Relaxed surfaces of NbWFe4 (P63mc)

Miller indices refer to the conventional cell with roughly a = 4.8 Å, c = 7.8 Å. A slab's termination, or an adsorbate's site, needn't be the most stable one. Unless it was free, the lattice is the bulk crystal's, which may come from another functional.

A (0001) slab (16 Fe, 4 Nb and 4 W atoms, net moment 42.7 μB), relaxed in r2SCAN with the first 8 atoms held:
24
Lattice="4.8374 0 0 -2.4187 4.1893 0 0 0 29.1099" pbc="T T F"
W 2.419 1.396 12.86
Fe 0 0 13.315
Nb 0 2.793 13.807
Fe 1.227 0.708 15.303
Fe 3.61 0.708 15.303
Fe 2.419 2.773 15.303
W 0 2.793 16.817
Fe 0 0 17.272
Fe 1.224 0.707 7.43
Fe 3.613 0.707 7.43
Fe 2.419 2.776 7.43
W 0 2.793 8.929
Fe 0 0 9.354
Nb 2.419 1.396 9.88
Fe 0 1.417 11.348
Fe -1.192 3.481 11.348
Fe 1.192 3.481 11.348
Nb 2.419 1.396 17.769
Fe 0 1.406 19.263
Fe -1.201 3.487 19.263
Fe 1.201 3.487 19.263
W 2.419 1.396 20.631
Fe 0 0 21.348
Nb 0 2.793 21.516

A (10-10) slab (24 Fe, 6 Nb and 6 W atoms, net moment 60.4 μB), relaxed in r2SCAN:
36
Lattice="4.8374 0 0 0 7.9129 0 0 0 25.992" pbc="T T F"
Fe 2.419 6.007 7.275
Nb 0 4.474 7.59
W 0 7.388 7.744
Fe 1.165 1.95 8.022
Fe 3.672 1.95 8.022
Fe 2.419 3.952 8.717
Fe 2.419 7.905 8.74
Fe 1.206 5.927 9.552
Fe 3.631 5.927 9.552
Nb 0 0.49 10.25
Fe 2.419 1.982 10.17
W 0 3.489 10.199
Nb 2.419 4.43 11.588
Fe 0 5.929 11.605
W 2.419 7.443 11.605
Fe 1.232 1.978 12.277
Fe 3.606 1.978 12.277
Fe 0 3.944 12.99
Fe 0 7.901 13.003
Fe 1.232 5.934 13.715
Fe 3.606 5.934 13.715
Nb 2.419 0.474 14.404
Fe 0 1.973 14.388
W 2.419 3.486 14.387
Nb 0 4.447 15.742
Fe 2.419 5.939 15.822
W 0 7.445 15.793
Fe 1.206 1.971 16.441
Fe 3.631 1.971 16.441
Fe 2.419 3.949 17.252
Fe 2.419 7.909 17.275
Fe 1.165 5.906 17.97
Fe 3.672 5.906 17.97
W 0 3.432 18.248
Nb 0 0.517 18.402
Fe 2.419 2.051 18.717

A (10-11) slab (24 Fe, 6 Nb and 6 W atoms, net moment 63 μB), relaxed in r2SCAN with the first 12 atoms held:
36
Lattice="4.8374 0 0 2.4187 8.9535 0 0 0 25.2702" pbc="T T F"
Nb 2.419 6.765 11.092
Fe 2.419 3.946 11.157
Fe 2.419 1.527 11.479
Fe 4.837 8.078 11.81
W 4.837 5.275 11.884
W 4.837 0.471 12.501
Fe 1.192 2.952 13.035
Fe 3.646 2.952 13.035
Fe 2.419 5.024 13.331
Fe 3.646 7.112 13.635
Fe 6.029 7.112 13.635
Nb 2.419 0.655 14.178
Fe 4.837 6.073 7.435
Nb 4.837 8.742 7.605
Fe 4.837 3.439 7.709
Fe 4.837 1.084 8.061
W 2.419 7.283 8.391
W 2.419 2.392 8.907
Fe 3.603 4.874 9.228
Fe 6.072 4.874 9.228
Fe 4.837 6.953 9.659
Fe 1.183 0.127 9.954
Fe 3.654 0.127 9.954
Nb 4.837 2.611 10.503
Nb 4.837 4.785 14.79
Fe 4.837 2.01 14.891
Fe 2.419 8.538 15.157
Fe 2.419 6.083 15.501
W 2.419 3.272 15.654
W 4.837 7.445 16.123
Fe 1.231 0.956 16.727
Fe 3.606 0.956 16.727
Fe 4.837 3.094 17.105
Fe 3.656 5.198 17.322
Fe 6.018 5.198 17.322
Nb 2.419 7.573 17.586

A (11-20) slab (40 Fe, 10 Nb and 10 W atoms, net moment 104.7 μB), relaxed in r2SCAN with the first 24 atoms held:
60
Lattice="7.9129 0 0 0 8.3786 0 0 0 25.6817" pbc="T T F"
Nb 0.481 1.396 11.036
W 3.491 1.396 11.036
Fe 5.933 2.773 11.036
Fe 3.946 4.189 11.036
Fe 7.902 4.189 11.036
Fe 1.977 5.606 11.036
Nb 4.437 6.982 11.036
W 7.447 6.982 11.036
Fe 5.933 0.708 12.227
Fe 1.977 7.67 12.227
Fe 1.977 3.481 12.263
Fe 5.933 4.898 12.263
Fe 3.946 0 13.454
Fe 7.902 0 13.454
Fe 1.977 1.417 13.454
Nb 4.437 2.793 13.454
W 7.447 2.793 13.454
Nb 0.481 5.586 13.454
W 3.491 5.586 13.454
Fe 5.933 6.962 13.454
Fe 1.977 3.481 14.646
Fe 5.933 4.898 14.646
Fe 5.933 0.708 14.681
Fe 1.977 7.67 14.681
Fe 6.003 1.06 7.407
Fe 2.011 3.879 7.415
Fe 5.967 4.5 7.415
Fe 2.046 7.318 7.407
Fe 3.96 0.007 8.532
Fe 1.949 1.423 8.501
Fe 5.906 6.956 8.501
Fe 0.003 8.372 8.532
Nb 4.387 2.788 8.728
Nb 0.431 5.59 8.728
W 7.478 2.79 8.774
W 3.521 5.588 8.774
Fe 5.939 0.676 9.809
Fe 1.974 3.468 9.758
Fe 5.93 4.91 9.758
Fe 1.982 7.703 9.809
Nb 0.487 1.391 15.848
Fe 5.928 2.768 15.844
Fe 3.951 4.19 15.842
Fe 7.907 4.188 15.842
Fe 1.971 5.611 15.844
Nb 4.443 6.987 15.848
W 3.493 1.417 15.886
W 7.449 6.961 15.886
Fe 5.916 0.717 17.144
Fe 1.959 7.662 17.144
Fe 1.996 3.495 17.19
Fe 5.952 4.884 17.19
W 7.474 2.778 17.992
W 3.517 5.601 17.992
Nb 4.448 2.827 18.144
Nb 0.492 5.552 18.144
Fe 7.873 0.011 18.31
Fe 1.946 1.487 18.329
Fe 5.902 6.892 18.329
Fe 3.917 8.368 18.31

A (20-21) slab (48 Fe, 12 Nb and 12 W atoms, net moment 126.9 μB), relaxed in r2SCAN with the first 26 atoms held:
72
Lattice="4.8374 0 0 2.4187 16.3709 0 0 0 26.4755" pbc="T T F"
W 4.837 6.484 10.986
Fe 2.419 2.742 11.44
Nb 2.419 15.406 11.903
Nb 4.837 11.224 12.241
Fe 2.419 0.476 12.306
Fe 3.646 8.67 12.276
Fe 6.029 8.67 12.276
Fe 2.419 6.567 12.452
Fe 1.192 4.482 12.633
Fe 3.646 4.482 12.633
Fe 2.419 12.676 12.604
W 4.837 1.945 12.673
W 4.837 14.134 13.011
Fe 2.419 10.392 13.465
Nb 4.837 6.685 13.928
Nb 2.419 2.503 14.266
Fe 2.419 8.126 14.33
Fe 3.646 16.319 14.301
Fe 6.029 16.319 14.301
Fe 2.419 14.216 14.477
Fe 4.837 3.954 14.629
W 4.837 9.594 14.698
Fe 3.646 12.132 14.658
Fe 6.029 12.132 14.658
W 2.419 5.412 15.036
Fe 4.837 1.67 15.49
Fe 4.837 3.684 7.446
Nb 2.419 0.131 8.042
Fe 4.837 1.495 8.186
Fe 3.593 9.797 8.232
Fe 6.081 9.797 8.232
Fe 4.837 7.623 8.329
Nb 2.419 12.373 8.372
Fe 4.837 13.85 8.437
Fe 1.176 5.491 8.599
Fe 3.661 5.491 8.599
W 2.419 2.966 8.734
W 2.419 15.243 9.098
Fe 4.837 11.526 9.346
Nb 2.419 7.744 9.846
Fe 4.837 9.205 10.244
Fe 1.184 1.029 10.265
Fe 3.654 1.029 10.265
Nb 4.837 3.561 10.258
Fe 4.837 15.281 10.436
Fe 2.419 5.026 10.568
Fe 3.619 13.212 10.616
Fe 6.056 13.212 10.616
W 2.419 10.673 10.67
Nb 4.837 14.328 15.95
Nb 2.419 10.164 16.247
Fe 1.217 7.587 16.324
Fe 3.621 7.587 16.324
Fe 2.419 15.754 16.376
Fe 4.837 5.513 16.493
W 2.419 0.89 16.683
Fe 1.251 3.399 16.674
Fe 3.587 3.399 16.674
Fe 4.837 11.596 16.694
W 2.419 13.043 17.088
Fe 4.837 9.283 17.603
Nb 2.419 5.598 17.913
Nb 4.837 1.455 18.169
Fe 3.652 15.333 18.348
Fe 6.022 15.333 18.348
W 2.419 8.52 18.431
Fe 4.837 7.03 18.549
Fe 4.837 13.202 18.513
W 4.837 4.255 18.727
Fe 3.597 11.015 18.733
Fe 6.078 11.015 18.733
Fe 2.419 2.888 18.849

A (10-12) slab (32 Fe, 8 Nb and 8 W atoms, net moment 79.8 μB), relaxed in r2SCAN with the first 18 atoms held:
48
Lattice="4.8374 0 0 0 11.5246 0 0 0 26.0153" pbc="T T F"
Nb 0 6.449 10.955
Fe 2.419 2.715 11.097
Fe 2.419 5.097 11.556
Fe 0 10.859 11.556
Fe 2.419 7.491 12.028
W 0 3.769 12.184
Fe 1.227 1.214 12.515
Fe 3.61 1.214 12.515
Nb 2.419 10.181 12.872
W 0 8.516 13.143
Fe 1.192 5.946 13.488
Fe 3.646 5.946 13.488
Nb 2.419 3.404 13.831
Fe 0 11.194 13.974
Fe 0 2.051 14.433
Fe 2.419 7.813 14.433
Fe 0 4.446 14.905
W 2.419 0.723 15.06
Fe 1.226 0.531 7.711
Fe 3.612 0.531 7.711
W 0 2.978 7.817
Fe 0 5.79 8.154
Nb 2.419 9.565 8.269
Fe 2.419 2.406 8.638
Fe 0 8.111 8.615
Fe 0 10.534 9.118
W 2.419 6.835 9.418
Fe 1.208 4.317 9.6
Fe 3.63 4.317 9.6
Nb 0 1.681 10.051
W 2.419 0.043 10.285
Fe 1.217 8.985 10.608
Fe 3.621 8.985 10.608
Fe 1.206 9.708 15.377
Fe 3.632 9.708 15.377
Nb 0 7.102 15.708
W 2.419 5.478 15.969
Fe 1.219 2.878 16.397
Fe 3.619 2.878 16.397
Nb 0 0.359 16.678
Fe 2.419 8.153 16.872
Fe 0 4.814 17.343
Fe 2.419 10.514 17.411
W 0 9.102 17.577
Fe 2.419 1.338 17.791
Nb 2.419 4.249 18.324
Fe 1.201 6.704 18.3
Fe 3.637 6.704 18.3

A (11-22) slab (48 Fe, 12 Nb and 12 W atoms, net moment 123.2 μB), relaxed in r2SCAN with the first 24 atoms held:
72
Lattice="8.3786 0 0 0 9.2744 0 0 0 26.3723" pbc="T T F"
W 1.396 2.569 11.517
W 2.793 7.206 11.517
Fe 7.67 0.656 11.745
Fe 4.898 5.293 11.745
Fe 3.481 0.638 11.775
Fe 4.189 2.957 11.755
Fe 0.708 5.275 11.775
Fe 0 7.595 11.755
Nb 6.982 3.377 12.011
Nb 5.586 8.014 12.011
Fe 1.417 0.016 12.791
Fe 2.773 4.653 12.791
W 5.586 1.308 13.581
W 6.982 5.945 13.581
Fe 0 1.696 13.818
Fe 0.708 4.032 13.808
Fe 4.898 4.013 13.838
Fe 4.189 6.333 13.818
Fe 3.481 8.669 13.808
Fe 7.67 8.651 13.838
Nb 2.793 2.115 14.075
Nb 1.396 6.753 14.075
Fe 6.962 3.392 14.855
Fe 5.606 8.029 14.855
Fe 8.35 0.807 7.573
Fe 3.472 3.121 7.551
Fe 7.574 3.238 7.578
Fe 4.218 5.444 7.573
Fe 0.718 7.758 7.551
Fe 4.994 7.875 7.578
W 2.728 0.439 7.731
W 1.461 5.076 7.731
Nb 5.578 1.285 8.037
Nb 6.99 5.922 8.037
Fe 1.392 2.536 8.559
Fe 2.797 7.174 8.559
W 5.586 3.829 9.487
W 6.982 8.466 9.487
Fe 3.455 1.949 9.676
Fe 7.68 1.892 9.678
Fe 8.369 4.209 9.69
Fe 4.888 6.529 9.678
Fe 0.734 6.586 9.676
Fe 4.198 8.846 9.69
Nb 1.386 0.003 9.989
Nb 2.803 4.64 9.989
Fe 5.605 1.281 10.733
Fe 6.963 5.918 10.733
W 1.394 0.035 15.607
W 2.796 4.672 15.607
Fe 4.191 0.442 15.879
Fe 0.713 2.737 15.911
Fe 4.885 2.773 15.889
Fe 8.376 5.079 15.879
Fe 3.476 7.374 15.911
Fe 7.683 7.41 15.889
Nb 6.994 0.848 16.1
Nb 5.574 5.485 16.1
Fe 2.773 2.131 16.98
Fe 1.417 6.768 16.98
W 6.914 3.39 17.602
W 5.654 8.027 17.602
Fe 4.901 1.435 17.978
Fe 0.633 1.553 18.005
Fe 4.212 3.867 17.985
Nb 1.422 4.217 18.006
Fe 7.667 6.072 17.978
Fe 3.557 6.19 18.005
Fe 8.356 8.505 17.985
Nb 2.767 8.855 18.006
Fe 6.927 0.894 18.942
Fe 5.64 5.531 18.942

A (10-13) slab (40 Fe, 10 Nb and 10 W atoms, net moment 101.3 μB), relaxed in r2SCAN with the first 20 atoms held:
60
Lattice="4.8374 0 0 2.4187 14.8515 0 0 0 25.7515" pbc="T T F"
Nb 2.419 10.381 10.782
Fe 3.61 12.959 10.927
Fe 6.064 12.959 10.927
W 2.419 0.678 11.097
Fe 4.837 4.36 11.665
Fe 2.419 7.755 11.854
Fe 4.837 11.161 12.059
Nb 0 0.001 12.642
Fe 1.227 2.562 12.798
Fe 3.61 2.562 12.798
W 2.419 5.149 12.957
Nb 4.837 6.836 13.014
Fe 4.837 13.409 12.97
Fe 3.646 9.414 13.159
Fe 6.029 9.414 13.159
W 2.419 11.984 13.329
Fe 2.419 0.815 13.897
Fe 4.837 4.21 14.086
Fe 2.419 7.616 14.291
Nb 4.837 11.307 14.874
Fe 2.419 14.48 7.424
Fe 2.419 3.491 7.646
Fe 3.63 9.708 8.285
Fe 6.045 9.708 8.285
Fe 2.419 5.648 8.442
Nb 4.837 7.12 8.384
Fe 1.216 1.656 8.65
Fe 3.621 1.656 8.65
W 2.419 12.242 8.727
Nb 4.837 13.961 8.654
W 4.837 4.248 8.974
Fe 2.419 7.936 9.385
Fe 4.837 11.331 9.508
Fe 2.419 14.732 9.817
Nb 2.419 3.535 10.423
Fe 1.204 6.111 10.563
Fe 3.634 6.111 10.563
Fe 4.837 2.108 10.723
W 4.837 8.719 10.733
Fe 3.604 13.869 15.016
Fe 6.071 13.869 15.016
W 4.837 1.589 15.177
Nb 2.419 3.243 15.204
Fe 2.419 9.882 15.248
Fe 1.212 5.875 15.378
Fe 3.625 5.875 15.378
W 4.837 8.435 15.536
Fe 2.419 12.135 16.265
Fe 2.419 0.64 16.418
Fe 4.837 4.048 16.55
Nb 2.419 7.75 17.065
W 4.837 12.856 17.12
Fe 3.66 10.332 17.304
Fe 6.015 10.332 17.304
Nb 2.419 14.591 17.338
W 2.419 4.857 17.412
Fe 4.837 6.264 17.53
Fe 1.207 2.332 17.645
Fe 3.63 2.332 17.645
Fe 4.837 8.485 18.297

A (21-30) slab (56 Fe, 14 Nb and 14 W atoms, net moment 142.7 μB), relaxed in r2SCAN:
84
Lattice="7.9129 0 0 0 12.7985 0 0 0 25.3361" pbc="T T F"
Fe 6.099 5.168 7.467
Fe 1.936 4.457 7.648
Fe 1.96 10.585 7.643
Nb 4.442 11.804 7.624
W 7.457 11.849 7.796
Fe 3.896 9.082 7.862
Fe 7.879 9.174 7.874
Fe 6.036 1.552 8.051
Fe 5.899 7.704 8.201
Fe 1.973 12.789 8.357
Nb 0.469 6.464 8.572
W 3.537 6.398 8.663
Fe 5.91 10.026 8.941
Fe 1.956 2.352 9.15
Nb 4.395 3.679 9.061
W 7.462 3.677 9.137
Fe 1.97 8.666 9.194
Fe 3.962 0.932 9.4
Fe 7.902 0.945 9.43
Fe 5.942 5.937 9.717
Fe 5.924 12.324 9.796
Fe 1.968 4.555 10.009
W 3.474 10.947 10.026
Nb 0.499 10.948 10.077
Fe 5.923 1.83 10.541
Nb 4.433 8.235 10.591
W 7.44 8.225 10.586
Fe 1.986 0.475 10.775
Fe 1.969 6.892 10.845
Fe 3.945 5.49 11.109
Fe 7.896 5.497 11.106
Fe 5.929 4.084 11.349
Fe 5.923 10.505 11.333
Nb 0.48 2.743 11.634
W 3.498 2.751 11.605
Fe 1.969 9.122 11.607
W 7.437 0.007 12.118
Nb 4.424 12.796 12.11
Fe 5.931 6.413 12.176
Fe 1.97 5.028 12.438
Fe 1.976 11.456 12.386
Fe 3.936 10.057 12.663
Fe 7.893 10.055 12.673
Fe 5.926 2.285 12.898
Fe 5.932 8.656 12.95
Fe 1.975 0.901 13.16
Nb 0.468 7.316 13.226
W 3.481 7.307 13.218
Nb 4.436 4.57 13.702
W 7.454 4.563 13.731
Fe 5.926 10.99 13.729
Fe 1.972 3.23 13.987
Fe 1.966 9.607 14.003
Fe 3.94 1.817 14.23
Fe 7.902 1.823 14.227
Fe 5.925 0.422 14.491
Fe 5.943 6.839 14.561
Nb 0.476 11.877 14.745
W 3.484 11.887 14.75
Fe 1.966 5.483 14.795
Fe 5.924 2.758 15.327
Nb 4.456 9.164 15.259
W 7.431 9.165 15.31
Fe 1.968 7.788 15.54
Fe 1.985 1.377 15.619
Fe 0.006 6.381 15.936
Fe 3.945 6.369 15.906
Fe 5.927 11.446 16.143
W 3.505 3.636 16.2
Fe 5.912 4.962 16.186
Nb 0.439 3.635 16.275
Fe 1.953 10.086 16.395
W 7.494 0.916 16.673
Nb 4.425 0.849 16.764
Fe 5.929 7.323 16.979
Fe 1.943 12.408 17.135
Fe 2.08 5.761 17.285
W 3.5 8.263 17.54
Fe 3.923 10.938 17.462
Fe 7.853 11.03 17.474
Fe 5.893 2.856 17.688
Nb 0.485 8.308 17.712
Fe 5.916 9.527 17.693
Fe 2.142 2.145 17.869

A (11-21) slab (40 Fe, 10 Nb and 10 W atoms, net moment 101.8 μB), relaxed in r2SCAN with the first 24 atoms held:
60
Lattice="8.3786 0 0 4.1893 8.2743 0 0 0 25.9196" pbc="T T F"
W 9.775 6.415 10.86
Fe 4.189 6.85 10.993
Nb 6.982 7.32 11.136
Fe 6.962 0.476 11.574
Fe 3.481 4.608 11.59
Fe 7.67 4.619 11.557
W 2.793 1.924 12.016
Fe 8.379 2.359 12.149
Nb 5.586 2.829 12.293
Fe 0.708 0.118 12.747
Fe 4.898 0.128 12.713
Fe 9.795 4.26 12.73
W 5.586 5.708 13.173
Fe 8.379 6.143 13.306
Nb 11.171 6.613 13.449
Fe 3.481 3.912 13.87
Fe 7.67 3.901 13.903
Fe 6.962 8.044 13.887
W 6.982 1.217 14.329
Fe 4.189 1.652 14.462
Nb 1.396 2.122 14.606
Fe 5.606 3.553 15.043
Fe 4.898 7.695 15.026
Fe 9.087 7.685 15.06
Fe 8.238 3.629 7.648
W 2.608 3.272 7.791
Nb 5.466 4.456 7.894
Fe 9.009 1.415 8.032
Fe 5.066 1.691 8.054
Fe 9.813 5.6 8.062
Fe 8.377 7.572 8.525
W 5.59 7.152 8.795
Nb 11.165 7.982 8.918
Fe 2.797 1.169 9.173
Fe 3.482 5.343 9.16
Fe 7.703 5.347 9.208
W 6.97 2.655 9.756
Fe 4.199 3.057 9.858
Nb 9.757 3.556 10.04
Fe 4.893 0.802 10.393
Fe 0.712 0.862 10.371
Fe 5.617 4.964 10.452
W 9.781 4.991 15.459
Fe 4.192 5.446 15.581
Nb 7.008 5.915 15.701
Fe 7.715 3.203 16.195
Fe 11.15 7.323 16.238
Fe 3.457 3.178 16.256
W 2.74 0.479 16.614
Fe 8.376 0.949 16.847
Nb 5.597 1.412 16.772
Fe 4.889 6.931 17.393
Fe 9.042 7.068 17.407
Fe 9.799 2.823 17.45
W 5.62 4.373 17.582
Fe 8.344 4.8 17.94
Nb 2.751 5.126 17.867
Fe 3.862 2.403 18.442
Fe 6.95 6.709 18.437
Fe 7.309 2.603 18.514

A (20-23) slab (56 Fe, 14 Nb and 14 W atoms, net moment 141.6 μB), relaxed in r2SCAN with the first 32 atoms held:
84
Lattice="4.8374 0 0 2.4187 20.2091 0 0 0 26.0309" pbc="T T F"
Fe 2.419 4.258 11.112
Fe 3.61 14.382 11.088
Fe 6.064 14.382 11.088
Fe 2.419 6.681 11.227
Fe 2.419 9.119 11.354
Fe 3.646 19.204 11.378
Fe 6.029 19.204 11.378
Nb 2.419 11.901 11.806
Fe 4.837 0.978 12.047
W 4.837 5.456 12.038
Nb 2.419 16.737 12.08
W 4.837 10.292 12.311
Fe 1.227 2.975 12.729
Fe 3.61 2.975 12.729
Fe 4.837 13.06 12.752
Fe 4.837 15.483 12.867
Fe 1.192 7.797 13.018
Fe 3.646 7.797 13.018
Fe 4.837 17.921 12.994
Nb 2.419 0.494 13.447
Nb 2.419 5.329 13.72
Fe 2.419 9.78 13.688
W 2.419 14.258 13.678
W 2.419 19.093 13.951
Fe 4.837 1.653 14.393
Fe 3.646 11.777 14.369
Fe 6.029 11.777 14.369
Fe 4.837 4.076 14.508
Fe 4.837 6.513 14.634
Fe 3.61 16.599 14.658
Fe 6.064 16.599 14.658
Nb 4.837 9.296 15.087
W 4.837 4.075 7.838
Fe 4.837 6.907 7.808
Fe 3.675 16.978 7.836
Fe 6 16.978 7.836
Fe 4.837 9.249 7.916
Fe 1.228 1.613 8.082
Fe 3.61 1.613 8.082
Fe 4.837 11.853 8.08
Fe 2.419 3.607 8.713
Nb 4.837 14.515 8.656
W 2.419 8.066 8.929
Nb 4.837 19.348 8.903
W 2.419 12.894 9.229
Fe 1.206 5.627 9.416
Fe 3.631 5.627 9.416
Fe 2.419 15.624 9.372
Fe 2.419 18.082 9.533
Fe 3.602 10.392 9.642
Fe 6.072 10.392 9.642
Fe 4.837 0.333 9.684
Nb 4.837 3.095 10.231
Fe 4.837 12.356 10.416
W 4.837 16.843 10.432
Nb 4.837 7.937 10.493
W 2.419 1.502 10.675
W 2.419 2.831 15.296
Nb 4.837 14.116 15.319
Fe 4.837 18.576 15.366
W 2.419 7.69 15.553
Fe 1.212 0.365 15.993
Fe 3.625 0.365 15.993
Fe 2.419 10.437 16.013
Fe 2.419 12.894 16.141
Fe 1.225 5.176 16.34
Fe 3.612 5.176 16.34
Fe 2.419 15.323 16.3
Nb 2.419 18.104 16.661
W 4.837 11.665 16.883
Nb 4.837 2.729 16.959
Fe 4.837 7.24 17.012
W 4.837 16.376 17.085
Fe 1.192 9.243 17.668
Fe 3.645 9.243 17.668
Fe 2.419 1.437 17.848
Fe 4.837 19.106 17.835
Fe 2.419 3.843 17.943
Fe 3.644 13.99 17.942
Fe 6.031 13.99 17.942
W 4.837 0.194 18.137
Nb 2.419 6.858 18.086
Nb 2.419 11.498 18.363
Fe 2.419 16.291 18.495

A (11-23) slab (48 Fe, 12 Nb and 12 W atoms, net moment 122.2 μB), relaxed in r2SCAN with the first 29 atoms held:
72
Lattice="8.3786 0 0 4.1893 10.7362 0 0 0 25.1437" pbc="T T F"
Fe 4.189 7.459 10.623
Nb 6.982 7.821 10.955
Fe 9.795 4.373 11.075
Fe 9.087 9.729 11.088
Fe 4.898 9.753 11.062
W 6.982 0.938 11.207
Fe 4.189 1.273 11.514
Nb 1.396 1.636 11.847
Fe 7.67 3.544 11.979
Fe 3.481 3.568 11.953
Fe 11.151 8.924 11.966
W 5.586 5.489 12.098
Fe 8.379 5.824 12.406
Nb 2.793 6.187 12.738
Fe 9.087 8.118 12.845
Fe 5.606 2.738 12.858
Fe 4.898 8.095 12.871
W 6.982 10.039 12.989
Fe 4.189 10.375 13.297
Nb 5.586 0.001 13.629
Fe 7.67 1.933 13.736
Fe 6.962 7.289 13.749
Fe 3.481 1.909 13.762
W 9.775 3.854 13.881
Fe 4.189 4.189 14.188
Nb 6.982 4.552 14.521
Fe 1.417 1.104 14.64
Fe 4.898 6.484 14.627
Fe 9.087 6.46 14.653
Fe 9.796 7.644 7.543
Fe 4.831 2.318 7.556
Fe 9.253 2.469 7.559
Nb 2.754 0.269 7.702
Fe 4.166 4.523 7.861
W 6.922 4.142 7.982
Fe 7.001 1.461 8.324
Fe 7.634 6.81 8.275
Nb 9.764 5.012 8.415
Fe 3.495 6.912 8.362
W 5.615 8.757 8.773
Fe 8.364 9.057 8.796
Fe 0.688 0.603 9.214
Fe 4.937 0.675 9.232
Fe 5.595 6.014 9.22
Nb 11.154 9.451 9.219
W 2.789 2.593 9.459
Fe 8.383 2.886 9.722
Nb 5.575 3.261 10.128
Fe 3.497 5.186 10.169
Fe 7.66 5.236 10.176
Fe 6.97 10.573 10.217
W 9.763 7.124 10.346
W 11.168 8.412 14.733
Fe 8.378 8.749 15.113
Nb 5.571 9.058 15.354
Fe 3.505 0.29 15.552
Fe 7.605 0.276 15.587
W 5.619 2.221 15.608
Fe 2.784 5.681 15.599
Fe 8.376 2.56 16.069
Nb 2.756 2.979 16.181
W 7.012 6.651 16.355
Fe 4.906 4.783 16.466
Fe 9.046 4.871 16.508
Fe 9.776 10.201 16.509
W 1.507 0.509 17
Fe 4.322 7.154 16.958
Nb 9.873 7.53 16.996
Fe 6.919 3.968 17.295
Fe 7.492 9.245 17.324
Fe 11.977 9.388 17.289
Fe 4.221 1.251 17.607
